Computed properties of Na2RuI6 (R-3)

This crystal was built from Ag2RuBr6 (R-3; itself a constructed crystal) by replacing Ag by Na, then replacing Br by I.

Structure relaxed by rVV10 in our DFT code. Also run on that structure: the hybrid HSE06 (our DFT code). Relaxed separately: r2SCAN+rVV10 (our DFT code).

Computing times, on virtual CPUs of a shared AMD EPYC server
Method | k-points | One run
rVV10 (our DFT code) | 5×5×5 | 65 s on 2 CPUs
r2SCAN+rVV10 (our DFT code) | 5×5×5 | 57 s on 2 CPUs
HISS (our DFT code) | 3×3×3 | 45 s on 4 CPUs
HSE06 (our DFT code) | 5×5×5 | 59 s on 12 CPUs
PBEsol+DMFT (w2dynamics) | 6×6×6 | not given
One run is the wall time to compute the 9-atom cell from scratch, at fixed geometry with those k-points, plus any analysis of its bands, orbitals and charges, which differs between methods. DMFT's k-points and times are for primitive cells, which can have fewer atoms, and one run covers its bands and all the iterations of its loop.

Spin-orbit coupling is left out of the properties listed below, though the crystal holds I. The formation energy's elemental references include the I2 molecule. Bulk Na2RuI6 was computed with parallel spins. At its relaxed geometry under rVV10, the lower of two antiparallel starts ends about 25 meV per magnetic atom higher, and no other order was tried. The geometry comes from the rVV10 functional, which tends to make lattice constants too large, by up to about 3%.

Trigonal, R-3 (No. 148, hexagonal axes), with a = 7.580 Å, c = 18.706 Å
I 18f (0.0353, 0.3102, 0.0866)
Ru 3a (0, 0, 0)
Na 6c (0, 0, 0.3130)

Band gap (eV): rVV10 gives 0.00, HSE06 gives 0.82
Formation energy (eV/atom): rVV10 gives −0.906, r2SCAN+rVV10 gives −0.929
Spin moment per atom (μB): rVV10 gives 0.22, HSE06 gives 0.22, r2SCAN+rVV10 gives 0.22
Volume per atom (Å³): rVV10 gives 34.47, r2SCAN+rVV10 gives 34.60
Bulk modulus (GPa): rVV10 gives 19, r2SCAN+rVV10 gives 15
Harmonic-mean electron mass (m_e): HSE06 gives 1.031

It has no band gap in rVV10. The hybrid HISS in our DFT code disagrees on the band gap, giving 1.43 eV. OFR2 in the program VASP has no result, as it failed a test of convergence. The hybrid HSE06 in the program VASP has no result, as it failed a test of convergence. Dynamical mean-field theory (PBEsol+DMFT in w2dynamics; U = 4.8 eV and J = 0.62 eV on Ru d; a static U of 3 eV on I p) describes the paramagnet at 600 K. Such results depend on U and J, and a gap is typically 0.6 eV off. The paramagnet is an insulator, whose states are 45% Ru d just below the gap and 80% just above. It has a gap of about 0.3 eV and unscreened d moments of up to 1.9 μB.

At 0 K, rVV10 finds no imaginary vibration at the zone centre.